Relaxed crystal structures

AgCu2AsO4 (I4/mcm), relaxed in r2SCAN+rVV10:
{"group": "I4/mcm", "cell": {"a": 6.347, "c": 11.304}, "sites": [["Ag", "4a", 0, 0, 0.25], ["Cu", "8h", 0.144, 0.644, 0], ["As", "4b", 0, 0.5, 0.25], ["O", "16l", 0.1533, 0.6533, 0.1615]]}

AgCu2AsO4 (P-421c), relaxed in r2SCAN+rVV10:
{"group": "P-42_1c", "cell": {"a": 5.654, "c": 6.386}, "sites": [["As", "2a", 0, 0, 0], ["Ag", "2b", 0, 0, 0.5], ["Cu", "4d", 0, 0.5, 0.8374], ["O", "8e", 0.2008, 0.135, 0.159]]}

AgCu2AsO4 (I-42m), relaxed in r2SCAN+rVV10:
{"group": "I-42m", "cell": {"a": 5.329, "c": 6.817}, "sites": [["As", "2a", 0, 0, 0], ["Ag", "2b", 0, 0, 0.5], ["Cu", "4d", 0, 0.5, 0.25], ["O", "8i", 0.1838, 0.1838, 0.1474]]}

Cu3AsO4 (I-42m), no spin, relaxed in r2SCAN+rVV10:
{"group": "I-42m", "cell": {"a": 4.556, "c": 9.111}, "sites": [["As", "2a", 0, 0, 0], ["Cu", "2b", 0, 0, 0.5], ["Cu", "4d", 0, 0.5, 0.25], ["O", "8i", 0.2177, 0.2177, 0.1092]]}

AgCu2AsO4 (P-1), relaxed in r2SCAN+rVV10:
{"group": "P-1", "cell": {"a": 5.119, "b": 5.055, "c": 8.718, "alpha": 97.33, "beta": 88.34, "gamma": 65.23}, "sites": [["Cu", "1a", 0, 0, 0], ["Cu", "2i", 0.2092, 0.4398, 0.2315], ["Cu", "1f", 0.5, 0, 0.5], ["Ag", "2i", 0.8558, 0.2974, 0.4779], ["As", "2i", 0.5915, 0.7591, 0.1611], ["O", "2i", 0.8013, 0.458, 0.2376], ["O", "2i", 0.2735, 0.7382, 0.1279], ["O", "2i", 0.2354, 0.2129, -0.0008], ["O", "2i", 0.5109, 0.0704, 0.2966]]}

AgCu2AsO4 (P-1), relaxed in r2SCAN+rVV10:
{"group": "P-1", "cell": {"a": 4.928, "b": 5.371, "c": 40.463, "alpha": 91.06, "beta": 87.87, "gamma": 68.49}, "sites": [["Cu", "1a", 0, 0, 0], ["Cu", "2i", 0.2259, 0.3497, 0.049], ["Cu", "2i", 0.6553, 0.0957, 0.0996], ["Cu", "2i", 0.8807, 0.4458, 0.1487], ["Cu", "2i", 0.1079, 0.7958, 0.1974], ["Cu", "2i", 0.5314, 0.5451, 0.2489], ["Cu", "2i", 0.7514, 0.9017, 0.2981], ["Cu", "2i", -0.0156, 0.2593, 0.3475], ["Cu", "2i", 0.1503, 1.0291, 0.4018], ["Cu", "2i", 0.6064, 0.355, 0.4006], ["Cu", "1b", 0, 0, 0.5], ["Ag", "2i", 0.0062, 0.5811, 0.3964], ["Ag", "2i", 0.6473, 0.9717, 0.4408], ["Ag", "2i", -0.0782, 0.3381, 0.4533], ["Ag", "2i", 0.2795, 0.6809, 0.4502], ["Ag", "2i", 0.373, 0.2836, 0.4973], ["As", "2i", 0.6093, 0.7463, 0.0327], ["As", "2i", 0.272, 0.6991, 0.1159], ["As", "2i", 0.4905, 0.1924, 0.1814], ["As", "2i", 0.1473, 0.1475, 0.2644], ["As", "2i", 0.3525, 0.6658, 0.3322], ["O", "2i", 0.8068, 0.4851, 0.0539], ["O", "2i", 0.2847, 0.7238, 0.0251], ["O", "2i", 0.2172, 0.2262, 0.0039], ["O", "2i", 0.5876, 0.0358, 0.0535], ["O", "2i", 0.0743, 0.9606, 0.0947], ["O", "2i", 0.5964, 0.7219, 0.1235], ["O", "2i", 0.6633, 0.2198, 0.1447], ["O", "2i", 0.2938, 0.4095, 0.095], ["O", "2i", 0.6885, 0.9306, 0.2025], ["O", "2i", 0.165, 0.1705, 0.174], ["O", "2i", 0.0983, 0.6717, 0.1525], ["O", "2i", 0.4683, 0.4814, 0.2023], ["O", "2i", 0.9485, 0.4153, 0.2443], ["O", "2i", 0.4707, 0.1737, 0.2723], ["O", "2i", 0.5326, 0.6726, 0.2957], ["O", "2i", 0.175, 0.8582, 0.2432], ["O", "2i", 0.5561, 0.3904, 0.3526], ["O", "2i", 0.024, 0.638, 0.3274], ["O", "2i", 0.9818, 0.1152, 0.3011], ["O", "2i", 0.3359, 0.9403, 0.3558]]}

Cu3(AsO4)2 (P-1), relaxed in r2SCAN+rVV10:
{"group": "P-1", "cell": {"a": 5.014, "b": 5.416, "c": 6.317, "alpha": 70.42, "beta": 85.87, "gamma": 68.51}, "sites": [["Cu", "1a", 0, 0, 0], ["Cu", "2i", 0.2615, 0.2007, 0.3304], ["As", "2i", 0.6369, 0.6487, 0.2198], ["O", "2i", 0.8541, 0.3257, 0.3664], ["O", "2i", 0.3129, 0.6483, 0.1641], ["O", "2i", 0.215, 0.215, 0.0251], ["O", "2i", 0.6233, 0.8766, 0.36]]}

AgCu2AsO4 (P1), relaxed in r2SCAN+rVV10:
{"group": "P1", "cell": {"a": 4.98, "b": 5.369, "c": 39.487, "alpha": 88.01, "beta": 91.41, "gamma": 68.35}, "sites": [["Cu", "1a", 0, 0, 0], ["Cu", "1a", 0.2587, 0.3193, 0.05], ["Cu", "1a", 0.7259, 0.0351, 0.1017], ["Cu", "1a", 0.9845, 0.3549, 0.1517], ["Cu", "1a", 0.2433, 0.6741, 0.2015], ["Cu", "1a", 0.7088, 0.3938, 0.2537], ["Cu", "1a", 0.9611, 0.7215, 0.304], ["Cu", "1a", 0.2163, 0.0317, 0.357], ["Cu", "1a", 0.7415, 0.6805, 0.95], ["Cu", "1a", 0.2734, 0.9647, 0.8984], ["Cu", "1a", 0.0148, 0.6448, 0.8483], ["Cu", "1a", 0.7556, 0.3244, 0.7983], ["Cu", "1a", 0.2838, 0.6068, 0.7475], ["Cu", "1a", 0.0413, 0.2737, 0.695], ["Cu", "1a", 0.6262, 1.0315, 0.64], ["Cu", "1a", 0.6914, -0.0456, 0.3964], ["Cu", "1a", 0.7062, 0.6269, 0.4418], ["Cu", "1a", 0.537, 0.4215, 0.5894], ["Cu", "1a", 0.0279, 1.0156, 0.6058], ["Cu", "1a", -0.0837, 0.5594, 0.6189], ["Ag", "1a", 0.2151, 0.5501, 0.4054], ["Ag", "1a", 0.1509, 0.0746, 0.4227], ["Ag", "1a", 0.6095, 0.1709, 0.4545], ["Ag", "1a", 0.1765, 0.6913, 0.4725], ["Ag", "1a", 0.6476, 0.7731, 0.5063], ["Ag", "1a", 0.0666, 0.2345, 0.4903], ["Ag", "1a", 0.5401, 0.3095, 0.5246], ["Ag", "1a", 0.1267, 0.8345, 0.543], ["Ag", "1a", 0.5819, 0.9162, 0.5763], ["Ag", "1a", 0.0269, 0.3738, 0.5592], ["As", "1a", 0.633, 0.7252, 0.0333], ["As", "1a", 0.3516, 0.6294, 0.1183], ["As", "1a", 0.6176, 0.0808, 0.1851], ["As", "1a", 0.3297, -0.0124, 0.2698], ["As", "1a", 0.592, 0.4678, 0.3386], ["As", "1a", 0.3671, 0.2745, 0.9667], ["As", "1a", 0.6482, 0.3704, 0.8817], ["As", "1a", 0.381, 0.9186, 0.815], ["As", "1a", 0.6633, 1.0218, 0.7288], ["As", "1a", 0.3948, 0.6242, 0.666], ["O", "1a", 0.8472, 0.4502, 0.0551], ["O", "1a", 0.3068, 0.7064, 0.0253], ["O", "1a", 0.2183, 0.2235, 0.0039], ["O", "1a", 0.6222, 0.0025, 0.0547], ["O", "1a", 0.1373, 0.9042, 0.0965], ["O", "1a", 0.6778, 0.6482, 0.1263], ["O", "1a", 0.7661, 0.1315, 0.1478], ["O", "1a", 0.3626, 0.3519, 0.0969], ["O", "1a", 0.8321, 0.8061, 0.2069], ["O", "1a", 0.2912, 0.0619, 0.1771], ["O", "1a", 0.2026, 0.5784, 0.1554], ["O", "1a", 0.6066, 0.3582, 0.2064], ["O", "1a", 0.1176, 0.2653, 0.2483], ["O", "1a", 0.6551, 0.0095, 0.2781], ["O", "1a", 0.7492, 0.4873, 0.3011], ["O", "1a", 0.3476, 0.7083, 0.2484], ["O", "1a", 0.8067, 0.1907, 0.362], ["O", "1a", 0.2599, 0.449, 0.3353], ["O", "1a", 0.1845, -0.0613, 0.3069], ["O", "1a", 0.5939, 0.7445, 0.3591], ["O", "1a", 0.1529, 0.5491, 0.9448], ["O", "1a", 0.6933, 0.2934, 0.9746], ["O", "1a", 0.7817, 0.7766, 0.9961], ["O", "1a", 0.378, 0.9969, 0.9453], ["O", "1a", 0.862, 0.0959, 0.9036], ["O", "1a", 0.322, 0.3516, 0.8737], ["O", "1a", 0.2319, 0.8696, 0.8523], ["O", "1a", 0.6374, 0.6482, 0.903], ["O", "1a", 0.1666, 0.1918, 0.7929], ["O", "1a", 0.7076, 0.9373, 0.8228], ["O", "1a", 0.7976, 0.4204, 0.8445], ["O", "1a", 0.3903, 0.6389, 0.7942], ["O", "1a", 0.8757, 0.748, 0.7511], ["O", "1a", 0.3376, 0.994, 0.7222], ["O", "1a", 0.2503, 0.5255, 0.7], ["O", "1a", 0.6489, 0.2973, 0.751], ["O", "1a", 0.252, 0.948, 0.6505], ["O", "1a", 0.7557, 0.5639, 0.6684], ["O", "1a", 0.7849, 1.0749, 0.6902], ["O", "1a", 0.3374, 0.4323, 0.6348]]}

AgCu2AsO4 (P-42c), relaxed in r2SCAN+rVV10:
{"group": "P-42c", "cell": {"a": 6.028, "c": 5.476}, "sites": [["As", "2b", 0.5, 0, 0.25], ["Ag", "2f", 0.5, 0.5, 0], ["Cu", "4j", 0, 0.2888, 0.25], ["O", "8n", 0.6745, 0.1518, 0.4331]]}

AgCu2AsO4 (Cc), relaxed in r2SCAN+rVV10:
{"group": "Cc", "cell": {"a": 8.239, "b": 7.925, "c": 6.329, "beta": 92.26}, "sites": [["Ag", "4a", 0, 0.2343, 0], ["Cu", "4a", 0.1728, 0.4859, 0.3432], ["Cu", "4a", 0.2227, 0.0092, 0.1638], ["As", "4a", 0.4474, 0.2738, 0.0014], ["O", "4a", 0.1295, 0.2003, 0.6319], ["O", "4a", 0.3105, 0.2236, 0.1873], ["O", "4a", 0.3883, 0.4467, 0.8622], ["O", "4a", 0.4657, 0.109, 0.8275]]}

Ag3AsO4 (P-43n), no spin, relaxed in r2SCAN+rVV10:
{"group": "P-43n", "cell": {"a": 6.102}, "sites": [["As", "2a", 0, 0, 0], ["Ag", "6d", 0.25, 0, 0.5], ["O", "8e", 0.1609, 0.1609, 0.1609]]}

AgCu2AsO4 (C2/c), relaxed in r2SCAN+rVV10:
{"group": "C2/c", "cell": {"a": 9.053, "b": 5.019, "c": 9.856, "beta": 116.34}, "sites": [["Ag", "4c", 0.25, 0.25, 0], ["Cu", "8f", 0.102, 0.1971, 0.5843], ["As", "4e", 0, 0.1929, 0.25], ["O", "8f", 0.0601, 0.3889, 0.4056], ["O", "8f", 0.1613, 0.0025, 0.7645]]}
